Relaxed structures from a DFT study of the reaction SnCl4(g) → SnCl3* + Cl* (dissociative adsorption) at two neighbouring atoms of a step's edge (bare Si and bare Si) on otherwise H-covered Si(001)-2×1 with unrebonded SB steps

They can include metastable forms and reference structures, such as a clean host or a free molecule. Learned potentials proposed many of the starting structures, and made any amorphous part.

A slab (Cl4H98Si204Sn), relaxed in r2SCAN+rVV10 with the first 128 atoms held:
307
Lattice="15.3748 0 0 0 30.7495 0 0 0 27.5" pbc="T T F"
H 1.922 0.789 6
H 5.766 0.789 6
H 9.609 0.789 6
H 13.453 0.789 6
H 1.922 3.055 6
H 5.766 3.055 6
H 9.609 3.055 6
H 13.453 3.055 6
H 1.922 4.633 6
H 5.766 4.633 6
H 9.609 4.633 6
H 13.453 4.633 6
H 1.922 6.899 6
H 5.766 6.899 6
H 9.609 6.899 6
H 13.453 6.899 6
H 1.922 8.476 6
H 5.766 8.476 6
H 9.609 8.476 6
H 13.453 8.476 6
H 1.922 10.742 6
H 5.766 10.742 6
H 9.609 10.742 6
H 13.453 10.742 6
H 1.922 12.32 6
H 5.766 12.32 6
H 9.609 12.32 6
H 13.453 12.32 6
H 1.922 14.586 6
H 5.766 14.586 6
H 9.609 14.586 6
H 13.453 14.586 6
H 1.922 16.164 6
H 5.766 16.164 6
H 9.609 16.164 6
H 13.453 16.164 6
H 1.922 18.43 6
H 5.766 18.43 6
H 9.609 18.43 6
H 13.453 18.43 6
H 1.922 20.007 6
H 5.766 20.007 6
H 9.609 20.007 6
H 13.453 20.007 6
H 1.922 22.273 6
H 5.766 22.273 6
H 9.609 22.273 6
H 13.453 22.273 6
H 1.922 23.851 6
H 5.766 23.851 6
H 9.609 23.851 6
H 13.453 23.851 6
H 1.922 26.117 6
H 5.766 26.117 6
H 9.609 26.117 6
H 13.453 26.117 6
H 1.922 27.695 6
H 5.766 27.695 6
H 9.609 27.695 6
H 13.453 27.695 6
H 1.922 29.961 6
H 5.766 29.961 6
H 9.609 29.961 6
H 13.453 29.961 6
Si 1.922 1.922 6.968
Si 5.766 1.922 6.968
Si 9.609 1.922 6.968
Si 13.453 1.922 6.968
Si 1.922 5.766 6.968
Si 5.766 5.766 6.968
Si 9.609 5.766 6.968
Si 13.453 5.766 6.968
Si 1.922 9.609 6.968
Si 5.766 9.609 6.968
Si 9.609 9.609 6.968
Si 13.453 9.609 6.968
Si 1.922 13.453 6.968
Si 5.766 13.453 6.968
Si 9.609 13.453 6.968
Si 13.453 13.453 6.968
Si 1.922 17.297 6.968
Si 5.766 17.297 6.968
Si 9.609 17.297 6.968
Si 13.453 17.297 6.968
Si 1.922 21.14 6.968
Si 5.766 21.14 6.968
Si 9.609 21.14 6.968
Si 13.453 21.14 6.968
Si 1.922 24.984 6.968
Si 5.766 24.984 6.968
Si 9.609 24.984 6.968
Si 13.453 24.984 6.968
Si 1.922 28.828 6.968
Si 5.766 28.828 6.968
Si 9.609 28.828 6.968
Si 13.453 28.828 6.968
Si 0 1.922 8.327
Si 3.844 1.922 8.327
Si 7.687 1.922 8.327
Si 11.531 1.922 8.327
Si 0 5.766 8.327
Si 3.844 5.766 8.327
Si 7.687 5.766 8.327
Si 11.531 5.766 8.327
Si 0 9.609 8.327
Si 3.844 9.609 8.327
Si 7.687 9.609 8.327
Si 11.531 9.609 8.327
Si 0 13.453 8.327
Si 3.844 13.453 8.327
Si 7.687 13.453 8.327
Si 11.531 13.453 8.327
Si 0 17.297 8.327
Si 3.844 17.297 8.327
Si 7.687 17.297 8.327
Si 11.531 17.297 8.327
Si 0 21.14 8.327
Si 3.844 21.14 8.327
Si 7.687 21.14 8.327
Si 11.531 21.14 8.327
Si 0 24.984 8.327
Si 3.844 24.984 8.327
Si 7.687 24.984 8.327
Si 11.531 24.984 8.327
Si 0 28.828 8.327
Si 3.844 28.828 8.327
Si 7.687 28.828 8.327
Si 11.531 28.828 8.327
Si 0 0.001 9.624
Si 3.843 0.001 9.624
Si 7.687 0.001 9.624
Si 11.531 0.001 9.624
Si 0 7.686 9.625
Si 3.844 7.686 9.626
Si 7.687 7.685 9.626
Si 11.532 7.685 9.627
Si 0.006 3.84 9.739
Si 3.839 3.84 9.741
Si 7.683 3.839 9.738
Si 11.534 3.839 9.739
Si 3.862 11.512 9.725
Si 7.677 11.511 9.726
Si 11.546 11.512 9.727
Si 15.353 11.512 9.726
Si 3.857 15.373 9.684
Si 7.661 15.374 9.681
Si 11.553 15.372 9.687
Si 15.359 15.373 9.685
Si 3.877 19.221 9.678
Si 7.653 19.221 9.679
Si 11.569 19.221 9.68
Si 15.343 19.22 9.681
Si 3.863 23.067 9.685
Si 7.667 23.067 9.685
Si 11.553 23.067 9.685
Si 15.356 23.066 9.685
Si 3.86 26.924 9.713
Si 7.67 26.924 9.713
Si 11.549 26.924 9.713
Si 15.358 26.924 9.713
Si 1.922 0.02 10.932
Si 5.765 0.004 10.932
Si 9.609 0.014 10.931
Si 13.453 0.002 10.932
Si 1.921 7.667 10.934
Si 5.765 7.679 10.935
Si 9.609 7.655 10.933
Si 13.455 7.676 10.935
Si 9.611 19.234 10.945
Si 1.921 15.326 11.002
Si 9.603 15.346 10.987
Si 1.923 19.223 10.951
Si 1.922 23.112 10.994
Si 9.61 23.117 10.99
Si 9.61 26.997 11.049
Si 5.759 3.833 11.141
Si 9.608 3.819 11.131
Si 13.461 3.83 11.138
Si 1.92 11.442 11.066
Si 9.612 11.415 11.082
Si 5.761 15.399 11.092
Si 13.456 15.394 11.1
Si 5.764 19.232 11.117
Si 13.456 19.226 11.124
Si 5.765 23.059 11.098
Si 13.455 23.056 11.098
Si 5.765 26.922 11.138
Si 13.454 26.921 11.138
Si 1.922 26.995 11.051
Si 1.922 3.842 11.152
Si 5.774 11.505 11.155
Si 13.444 11.503 11.166
Si 1.912 13.384 12.35
Si 9.592 13.391 12.325
Si 1.925 17.292 12.264
Si 9.609 17.308 12.26
Si 1.923 21.154 12.267
Si 9.61 21.164 12.265
Si 1.922 25.057 12.333
Si 9.61 25.061 12.33
Si 1.922 1.83 12.416
Si 5.764 1.822 12.409
Si 9.609 1.823 12.412
Si 13.455 1.821 12.409
Si 5.756 5.844 12.396
Si 9.607 5.817 12.383
Si 13.467 5.839 12.393
Si 1.921 5.854 12.414
Si 9.613 9.447 12.438
Si 1.918 9.48 12.409
Si 5.775 9.485 12.432
Si 13.444 9.477 12.438
Si 1.922 28.949 12.399
Si 5.765 28.934 12.408
Si 9.609 28.947 12.401
Si 13.453 28.933 12.408
Si 5.75 13.493 12.483
Si 13.482 13.492 12.504
Si 5.759 17.313 12.509
Si 13.465 17.305 12.522
Si 5.764 21.154 12.519
Si 13.457 21.151 12.521
Si 5.765 24.962 12.494
Si 13.455 24.96 12.494
Si 0 1.209 13.629
Si 3.844 1.209 13.629
Si 7.686 1.209 13.626
Si 11.532 1.21 13.626
Si 7.688 6.414 13.601
Si 11.532 6.395 13.596
Si 3.845 6.467 13.627
Si 15.373 6.465 13.63
Si 7.688 8.812 13.642
Si 11.532 8.787 13.642
Si 0.001 8.877 13.645
Si 3.842 8.879 13.632
Si 0.001 29.547 13.624
Si 3.843 29.547 13.624
Si 7.688 29.547 13.624
Si 11.531 29.547 13.624
Si 11.457 13.628 13.719
Si 11.424 17.348 13.747
Si 7.792 17.361 13.74
Si 0.078 13.488 13.818
Si 3.773 13.486 13.775
Si 7.74 13.586 13.755
Si 0.122 17.302 13.763
Si 3.736 17.308 13.756
Si 0.113 21.145 13.762
Si 3.733 21.147 13.761
Si 7.797 21.173 13.756
Si 11.422 21.168 13.757
Si 0.072 24.962 13.768
Si 3.773 24.963 13.768
Si 7.759 24.978 13.764
Si 11.461 24.974 13.764
H 3.769 12.269 14.644
H 0.088 26.18 14.637
H 3.755 26.181 14.637
H 7.776 26.203 14.623
H 11.444 26.198 14.626
H 0.09 12.257 14.662
H 3.848 1.738 15.025
H 7.686 1.739 15.022
H 11.533 1.739 15.022
H 15.37 1.737 15.025
H 3.849 5.931 15.02
H 7.688 5.874 14.994
H 11.53 5.853 14.987
H 15.371 5.919 15.02
H 0.008 9.404 15.04
H 3.832 9.404 15.029
Cl 11.411 11.889 14.967
Si 0.738 15.408 15.018
Si 3.145 15.4 14.995
Si 8.388 15.475 14.99
Si 10.791 15.474 15.012
Si 0.721 19.225 14.979
Si 3.128 19.226 14.978
Si 8.405 19.263 14.976
Si 10.811 19.257 14.978
Si 0.717 23.056 14.997
Si 3.128 23.056 14.997
Si 8.404 23.078 14.996
Si 10.815 23.074 14.997
H 0.009 29.016 15.019
H 3.835 29.017 15.019
H 7.694 29.018 15.019
H 11.524 29.018 15.019
H 7.697 9.227 15.069
H 11.524 9.182 15.074
Cl 7.665 12.01 15.126
H 3.693 15.424 16.383
H 7.825 15.444 16.371
H 11.347 15.445 16.393
H 0.244 15.486 16.418
H 0.185 19.221 16.372
H 3.668 19.222 16.37
H 7.862 19.238 16.366
H 11.351 19.235 16.369
H 0.181 23.035 16.389
H 3.665 23.035 16.389
H 7.866 23.047 16.388
H 11.353 23.046 16.388
Cl 13.714 13.584 17.259
Cl 12.912 10.116 17.695
Sn 11.79 12.229 17.766

A slab (Cl4H98Si204Sn), relaxed in r2SCAN+rVV10 with the first 128 atoms held:
307
Lattice="15.3748 0 0 0 30.7495 0 0 0 27.5" pbc="T T F"
H 1.922 0.789 6
H 5.766 0.789 6
H 9.609 0.789 6
H 13.453 0.789 6
H 1.922 3.055 6
H 5.766 3.055 6
H 9.609 3.055 6
H 13.453 3.055 6
H 1.922 4.633 6
H 5.766 4.633 6
H 9.609 4.633 6
H 13.453 4.633 6
H 1.922 6.899 6
H 5.766 6.899 6
H 9.609 6.899 6
H 13.453 6.899 6
H 1.922 8.476 6
H 5.766 8.476 6
H 9.609 8.476 6
H 13.453 8.476 6
H 1.922 10.742 6
H 5.766 10.742 6
H 9.609 10.742 6
H 13.453 10.742 6
H 1.922 12.32 6
H 5.766 12.32 6
H 9.609 12.32 6
H 13.453 12.32 6
H 1.922 14.586 6
H 5.766 14.586 6
H 9.609 14.586 6
H 13.453 14.586 6
H 1.922 16.164 6
H 5.766 16.164 6
H 9.609 16.164 6
H 13.453 16.164 6
H 1.922 18.43 6
H 5.766 18.43 6
H 9.609 18.43 6
H 13.453 18.43 6
H 1.922 20.007 6
H 5.766 20.007 6
H 9.609 20.007 6
H 13.453 20.007 6
H 1.922 22.273 6
H 5.766 22.273 6
H 9.609 22.273 6
H 13.453 22.273 6
H 1.922 23.851 6
H 5.766 23.851 6
H 9.609 23.851 6
H 13.453 23.851 6
H 1.922 26.117 6
H 5.766 26.117 6
H 9.609 26.117 6
H 13.453 26.117 6
H 1.922 27.695 6
H 5.766 27.695 6
H 9.609 27.695 6
H 13.453 27.695 6
H 1.922 29.961 6
H 5.766 29.961 6
H 9.609 29.961 6
H 13.453 29.961 6
Si 1.922 1.922 6.968
Si 5.766 1.922 6.968
Si 9.609 1.922 6.968
Si 13.453 1.922 6.968
Si 1.922 5.766 6.968
Si 5.766 5.766 6.968
Si 9.609 5.766 6.968
Si 13.453 5.766 6.968
Si 1.922 9.609 6.968
Si 5.766 9.609 6.968
Si 9.609 9.609 6.968
Si 13.453 9.609 6.968
Si 1.922 13.453 6.968
Si 5.766 13.453 6.968
Si 9.609 13.453 6.968
Si 13.453 13.453 6.968
Si 1.922 17.297 6.968
Si 5.766 17.297 6.968
Si 9.609 17.297 6.968
Si 13.453 17.297 6.968
Si 1.922 21.14 6.968
Si 5.766 21.14 6.968
Si 9.609 21.14 6.968
Si 13.453 21.14 6.968
Si 1.922 24.984 6.968
Si 5.766 24.984 6.968
Si 9.609 24.984 6.968
Si 13.453 24.984 6.968
Si 1.922 28.828 6.968
Si 5.766 28.828 6.968
Si 9.609 28.828 6.968
Si 13.453 28.828 6.968
Si 0 1.922 8.327
Si 3.844 1.922 8.327
Si 7.687 1.922 8.327
Si 11.531 1.922 8.327
Si 0 5.766 8.327
Si 3.844 5.766 8.327
Si 7.687 5.766 8.327
Si 11.531 5.766 8.327
Si 0 9.609 8.327
Si 3.844 9.609 8.327
Si 7.687 9.609 8.327
Si 11.531 9.609 8.327
Si 0 13.453 8.327
Si 3.844 13.453 8.327
Si 7.687 13.453 8.327
Si 11.531 13.453 8.327
Si 0 17.297 8.327
Si 3.844 17.297 8.327
Si 7.687 17.297 8.327
Si 11.531 17.297 8.327
Si 0 21.14 8.327
Si 3.844 21.14 8.327
Si 7.687 21.14 8.327
Si 11.531 21.14 8.327
Si 0 24.984 8.327
Si 3.844 24.984 8.327
Si 7.687 24.984 8.327
Si 11.531 24.984 8.327
Si 0 28.828 8.327
Si 3.844 28.828 8.327
Si 7.687 28.828 8.327
Si 11.531 28.828 8.327
Si 0.001 0.002 9.624
Si 3.844 0.002 9.624
Si 7.687 0.001 9.624
Si 11.531 0.001 9.624
Si 0 7.685 9.622
Si 3.85 7.687 9.627
Si 7.686 7.685 9.625
Si 11.543 7.682 9.618
Si 0.005 3.84 9.74
Si 3.843 3.842 9.744
Si 7.685 3.84 9.74
Si 11.533 3.84 9.741
Si 3.864 11.515 9.724
Si 7.669 11.514 9.727
Si 11.549 11.516 9.717
Si 15.356 11.512 9.72
Si 3.858 15.371 9.688
Si 7.666 15.367 9.696
Si 11.537 15.365 9.696
Si 15.359 15.374 9.681
Si 3.876 19.221 9.68
Si 7.649 19.22 9.68
Si 11.566 19.222 9.676
Si 15.343 19.222 9.677
Si 3.863 23.066 9.686
Si 7.666 23.066 9.685
Si 11.552 23.067 9.685
Si 15.355 23.067 9.685
Si 3.86 26.924 9.713
Si 7.67 26.924 9.713
Si 11.549 26.924 9.713
Si 15.358 26.924 9.713
Si 1.922 0.02 10.932
Si 5.766 0.007 10.932
Si 9.609 0.015 10.931
Si 13.453 0.004 10.932
Si 9.62 7.639 10.911
Si 1.922 7.661 10.924
Si 5.769 7.691 10.946
Si 13.458 7.679 10.936
Si 9.609 19.227 10.94
Si 1.919 15.328 11.001
Si 9.595 15.307 11.033
Si 1.921 19.224 10.95
Si 1.922 23.113 10.994
Si 9.609 23.114 10.99
Si 9.609 26.996 11.049
Si 5.765 3.843 11.148
Si 9.607 3.824 11.138
Si 13.461 3.832 11.14
Si 1.922 11.444 11.059
Si 9.614 11.416 11.063
Si 5.761 15.396 11.106
Si 13.454 15.405 11.083
Si 5.761 19.226 11.125
Si 13.455 19.236 11.113
Si 5.764 23.056 11.099
Si 13.454 23.06 11.097
Si 5.764 26.922 11.138
Si 13.454 26.922 11.138
Si 1.922 26.996 11.051
Si 1.923 3.84 11.151
Si 5.768 11.515 11.168
Si 13.447 11.505 11.15
Si 1.92 13.384 12.347
Si 1.917 17.294 12.264
Si 9.61 17.303 12.258
Si 1.921 21.155 12.267
Si 9.609 21.158 12.264
Si 1.922 25.058 12.333
Si 9.609 25.059 12.329
Si 1.922 1.83 12.416
Si 5.766 1.826 12.411
Si 9.609 1.824 12.414
Si 13.455 1.822 12.409
Si 9.61 5.827 12.391
Si 13.466 5.843 12.395
Si 1.924 5.852 12.41
Si 5.766 5.858 12.41
Si 9.637 9.445 12.379
Si 1.921 9.477 12.388
Si 13.448 9.487 12.432
Si 9.611 13.326 12.397
Si 1.922 28.95 12.399
Si 5.765 28.936 12.407
Si 9.609 28.947 12.401
Si 13.453 28.935 12.408
Si 5.772 9.501 12.451
Si 5.729 13.496 12.518
Si 13.469 13.498 12.464
Si 5.752 17.307 12.526
Si 13.457 17.318 12.501
Si 5.762 21.151 12.523
Si 13.454 21.155 12.518
Si 5.764 24.962 12.494
Si 13.454 24.963 12.494
Si 0 1.209 13.629
Si 3.845 1.211 13.629
Si 7.687 1.209 13.628
Si 11.533 1.21 13.627
Si 7.699 6.45 13.617
Si 11.535 6.418 13.599
Si 0.002 6.468 13.625
Si 3.843 6.469 13.627
Si 11.532 8.814 13.63
Si 0.008 8.881 13.627
Si 3.826 8.878 13.633
Si 7.73 8.856 13.605
Si 0.001 29.547 13.624
Si 3.844 29.549 13.624
Si 7.687 29.547 13.624
Si 11.531 29.548 13.624
Si 0.102 17.314 13.75
Si 7.798 17.36 13.742
Si 11.431 17.357 13.735
Si 0.059 13.488 13.77
Si 3.748 13.498 13.817
Si 7.726 13.579 13.802
Si 11.502 13.567 13.761
Si 3.718 17.305 13.766
Si 0.11 21.149 13.759
Si 3.73 21.146 13.763
Si 7.798 21.168 13.757
Si 11.421 21.169 13.755
Si 0.071 24.964 13.768
Si 3.772 24.963 13.768
Si 7.758 24.975 13.764
Si 11.46 24.975 13.764
H 0.059 12.272 14.64
H 0.088 26.183 14.636
H 3.755 26.182 14.637
H 7.775 26.2 14.624
H 11.442 26.2 14.624
H 3.752 12.269 14.669
H 3.847 1.739 15.025
H 7.687 1.738 15.024
H 11.534 1.739 15.022
H 15.371 1.739 15.024
H 0 5.933 15.019
H 3.842 5.934 15.021
H 7.704 5.927 15.014
H 11.533 5.883 14.993
H 0.026 9.409 15.022
H 3.745 9.395 15.024
H 7.866 9.363 14.995
Si 0.68 15.405 14.987
Si 3.084 15.416 15.02
Si 8.452 15.495 14.995
Si 10.848 15.464 14.98
Si 0.711 19.228 14.977
Si 3.118 19.228 14.981
Si 8.411 19.26 14.981
Si 10.817 19.257 14.976
Si 0.715 23.058 14.996
Si 3.126 23.057 14.997
Si 8.404 23.075 14.995
Si 10.815 23.074 14.995
H 0.009 29.016 15.019
H 3.836 29.018 15.019
H 7.694 29.017 15.019
H 11.524 29.018 15.019
H 11.489 9.232 15.055
Cl 11.646 11.979 15.099
Sn 7.193 12.279 16.032
H 0.13 15.427 16.374
H 11.395 15.443 16.366
H 3.555 15.491 16.426
H 7.956 15.513 16.395
H 0.169 19.223 16.368
H 3.654 19.223 16.374
H 7.869 19.238 16.371
H 11.362 19.235 16.364
H 0.177 23.035 16.388
H 3.662 23.036 16.389
H 7.866 23.045 16.387
H 11.354 23.044 16.386
Cl 5.912 10.384 16.546
Cl 5.747 13.834 17.061
Cl 8.995 12.155 17.516

A slab (Cl4H98Si204Sn), relaxed in r2SCAN+rVV10 with the first 128 atoms held:
307
Lattice="15.3748 0 0 0 30.7495 0 0 0 27.5" pbc="T T F"
H 1.922 0.789 6
H 5.766 0.789 6
H 9.609 0.789 6
H 13.453 0.789 6
H 1.922 3.055 6
H 5.766 3.055 6
H 9.609 3.055 6
H 13.453 3.055 6
H 1.922 4.633 6
H 5.766 4.633 6
H 9.609 4.633 6
H 13.453 4.633 6
H 1.922 6.899 6
H 5.766 6.899 6
H 9.609 6.899 6
H 13.453 6.899 6
H 1.922 8.476 6
H 5.766 8.476 6
H 9.609 8.476 6
H 13.453 8.476 6
H 1.922 10.742 6
H 5.766 10.742 6
H 9.609 10.742 6
H 13.453 10.742 6
H 1.922 12.32 6
H 5.766 12.32 6
H 9.609 12.32 6
H 13.453 12.32 6
H 1.922 14.586 6
H 5.766 14.586 6
H 9.609 14.586 6
H 13.453 14.586 6
H 1.922 16.164 6
H 5.766 16.164 6
H 9.609 16.164 6
H 13.453 16.164 6
H 1.922 18.43 6
H 5.766 18.43 6
H 9.609 18.43 6
H 13.453 18.43 6
H 1.922 20.007 6
H 5.766 20.007 6
H 9.609 20.007 6
H 13.453 20.007 6
H 1.922 22.273 6
H 5.766 22.273 6
H 9.609 22.273 6
H 13.453 22.273 6
H 1.922 23.851 6
H 5.766 23.851 6
H 9.609 23.851 6
H 13.453 23.851 6
H 1.922 26.117 6
H 5.766 26.117 6
H 9.609 26.117 6
H 13.453 26.117 6
H 1.922 27.695 6
H 5.766 27.695 6
H 9.609 27.695 6
H 13.453 27.695 6
H 1.922 29.961 6
H 5.766 29.961 6
H 9.609 29.961 6
H 13.453 29.961 6
Si 1.922 1.922 6.968
Si 5.766 1.922 6.968
Si 9.609 1.922 6.968
Si 13.453 1.922 6.968
Si 1.922 5.766 6.968
Si 5.766 5.766 6.968
Si 9.609 5.766 6.968
Si 13.453 5.766 6.968
Si 1.922 9.609 6.968
Si 5.766 9.609 6.968
Si 9.609 9.609 6.968
Si 13.453 9.609 6.968
Si 1.922 13.453 6.968
Si 5.766 13.453 6.968
Si 9.609 13.453 6.968
Si 13.453 13.453 6.968
Si 1.922 17.297 6.968
Si 5.766 17.297 6.968
Si 9.609 17.297 6.968
Si 13.453 17.297 6.968
Si 1.922 21.14 6.968
Si 5.766 21.14 6.968
Si 9.609 21.14 6.968
Si 13.453 21.14 6.968
Si 1.922 24.984 6.968
Si 5.766 24.984 6.968
Si 9.609 24.984 6.968
Si 13.453 24.984 6.968
Si 1.922 28.828 6.968
Si 5.766 28.828 6.968
Si 9.609 28.828 6.968
Si 13.453 28.828 6.968
Si 0 1.922 8.327
Si 3.844 1.922 8.327
Si 7.687 1.922 8.327
Si 11.531 1.922 8.327
Si 0 5.766 8.327
Si 3.844 5.766 8.327
Si 7.687 5.766 8.327
Si 11.531 5.766 8.327
Si 0 9.609 8.327
Si 3.844 9.609 8.327
Si 7.687 9.609 8.327
Si 11.531 9.609 8.327
Si 0 13.453 8.327
Si 3.844 13.453 8.327
Si 7.687 13.453 8.327
Si 11.531 13.453 8.327
Si 0 17.297 8.327
Si 3.844 17.297 8.327
Si 7.687 17.297 8.327
Si 11.531 17.297 8.327
Si 0 21.14 8.327
Si 3.844 21.14 8.327
Si 7.687 21.14 8.327
Si 11.531 21.14 8.327
Si 0 24.984 8.327
Si 3.844 24.984 8.327
Si 7.687 24.984 8.327
Si 11.531 24.984 8.327
Si 0 28.828 8.327
Si 3.844 28.828 8.327
Si 7.687 28.828 8.327
Si 11.531 28.828 8.327
Si 0.001 0.001 9.624
Si 3.844 0.002 9.624
Si 7.688 0.001 9.624
Si 11.532 0.001 9.624
Si 0.018 7.682 9.614
Si 3.85 7.685 9.623
Si 7.694 7.686 9.628
Si 11.533 7.685 9.624
Si 0.005 3.841 9.742
Si 3.842 3.841 9.741
Si 7.689 3.841 9.742
Si 11.536 3.84 9.741
Si 3.866 11.513 9.722
Si 7.673 11.515 9.723
Si 11.54 11.514 9.726
Si 15.36 11.518 9.718
Si 3.854 15.375 9.68
Si 7.663 15.369 9.687
Si 11.55 15.367 9.695
Si 15.34 15.364 9.699
Si 3.872 19.22 9.681
Si 7.644 19.223 9.676
Si 11.566 19.221 9.678
Si 15.343 19.221 9.678
Si 3.862 23.066 9.686
Si 7.666 23.067 9.685
Si 11.552 23.066 9.685
Si 15.356 23.066 9.685
Si 3.86 26.924 9.713
Si 7.67 26.924 9.714
Si 11.549 26.924 9.713
Si 15.358 26.924 9.714
Si 1.922 0.021 10.932
Si 5.766 0.005 10.932
Si 9.61 0.019 10.931
Si 13.454 0.003 10.932
Si 1.931 7.667 10.933
Si 5.771 7.679 10.932
Si 9.615 7.668 10.942
Si 13.471 7.657 10.906
Si 9.602 19.241 10.933
Si 1.916 15.332 10.993
Si 9.606 15.335 11.002
Si 1.919 19.22 10.956
Si 1.921 23.111 10.994
Si 9.609 23.119 10.989
Si 9.609 26.999 11.049
Si 5.762 3.836 11.142
Si 9.615 3.833 11.141
Si 13.46 3.833 11.144
Si 1.924 11.442 11.059
Si 9.604 11.428 11.084
Si 13.449 11.506 11.144
Si 5.755 15.404 11.091
Si 13.434 15.357 11.139
Si 5.758 19.231 11.121
Si 13.457 19.222 11.116
Si 5.763 23.058 11.098
Si 13.454 23.053 11.097
Si 5.765 26.923 11.139
Si 13.454 26.92 11.138
Si 1.922 26.995 11.052
Si 1.925 3.843 11.152
Si 5.774 11.512 11.157
Si 9.593 17.317 12.241
Si 1.914 13.391 12.33
Si 1.915 17.288 12.27
Si 1.92 21.153 12.268
Si 9.607 21.165 12.262
Si 1.921 25.056 12.333
Si 9.609 25.062 12.329
Si 1.923 1.831 12.416
Si 5.765 1.823 12.41
Si 9.61 1.829 12.414
Si 13.455 1.821 12.411
Si 5.764 5.848 12.397
Si 9.619 5.837 12.401
Si 13.47 5.848 12.396
Si 1.929 5.855 12.415
Si 1.931 9.483 12.405
Si 5.782 9.488 12.423
Si 9.612 9.471 12.445
Si 13.485 9.475 12.364
Si 9.579 13.382 12.361
Si 1.922 28.95 12.399
Si 5.766 28.936 12.408
Si 9.609 28.95 12.4
Si 13.454 28.934 12.409
Si 5.737 13.504 12.486
Si 5.751 17.312 12.516
Si 13.461 17.301 12.512
Si 13.454 21.145 12.519
Si 5.761 21.154 12.52
Si 5.764 24.962 12.495
Si 13.454 24.958 12.493
Si 13.441 13.429 12.567
Si 0 1.209 13.629
Si 3.845 1.21 13.629
Si 7.687 1.212 13.627
Si 11.533 1.21 13.628
Si 7.692 6.427 13.61
Si 11.547 6.446 13.608
Si 0.006 6.473 13.626
Si 3.853 6.471 13.627
Si 7.687 8.826 13.649
Si 11.585 8.848 13.576
Si 0.007 8.883 13.624
Si 3.853 8.883 13.629
Si 0.001 29.547 13.624
Si 3.843 29.548 13.624
Si 7.688 29.55 13.624
Si 11.531 29.548 13.624
Si 7.789 17.368 13.739
Si 11.414 17.361 13.703
Si 0.088 13.461 13.8
Si 3.757 13.487 13.776
Si 11.4 13.537 13.834
Si 7.719 13.621 13.764
Si 0.107 17.293 13.769
Si 3.725 17.3 13.765
Si 0.109 21.14 13.761
Si 3.729 21.143 13.762
Si 7.796 21.177 13.755
Si 11.419 21.165 13.754
Si 0.07 24.958 13.767
Si 3.771 24.96 13.768
Si 7.758 24.98 13.764
Si 11.461 24.974 13.763
H 0.171 12.235 14.645
H 3.752 12.262 14.633
H 0.086 26.175 14.639
H 3.753 26.178 14.638
H 7.775 26.207 14.621
H 11.446 26.197 14.625
H 3.849 1.739 15.025
H 7.685 1.741 15.023
H 11.535 1.739 15.024
H 15.372 1.738 15.026
H 3.856 5.937 15.021
H 7.687 5.888 15.001
H 11.555 5.936 15.01
H 15.373 5.939 15.019
H 11.722 9.348 14.965
H 3.843 9.41 15.025
H 15.366 9.422 15.013
Si 0.71 15.385 15.014
Si 3.122 15.393 15.008
Si 8.399 15.5 15.008
Si 10.806 15.512 14.991
Si 0.714 19.22 14.981
Si 3.121 19.223 14.981
Si 10.81 19.25 14.967
Si 8.405 19.268 14.973
Si 0.714 23.051 14.997
Si 3.125 23.053 14.997
Si 8.404 23.08 14.996
Si 10.815 23.072 14.994
H 0.009 29.016 15.019
H 3.835 29.017 15.019
H 7.695 29.02 15.019
H 11.523 29.018 15.019
H 7.655 9.251 15.07
Cl 7.681 12.035 15.122
Sn 11.161 11.994 16.009
H 11.418 15.606 16.34
H 0.171 15.412 16.405
H 3.666 15.413 16.397
H 7.832 15.476 16.385
H 0.177 19.221 16.374
H 3.659 19.221 16.373
H 7.863 19.242 16.364
H 11.359 19.215 16.354
H 0.177 23.032 16.389
H 3.662 23.032 16.389
H 7.866 23.048 16.387
H 11.354 23.043 16.386
Cl 13.388 11.511 16.613
Cl 9.992 10.092 16.748
Cl 10.394 13.388 17.745
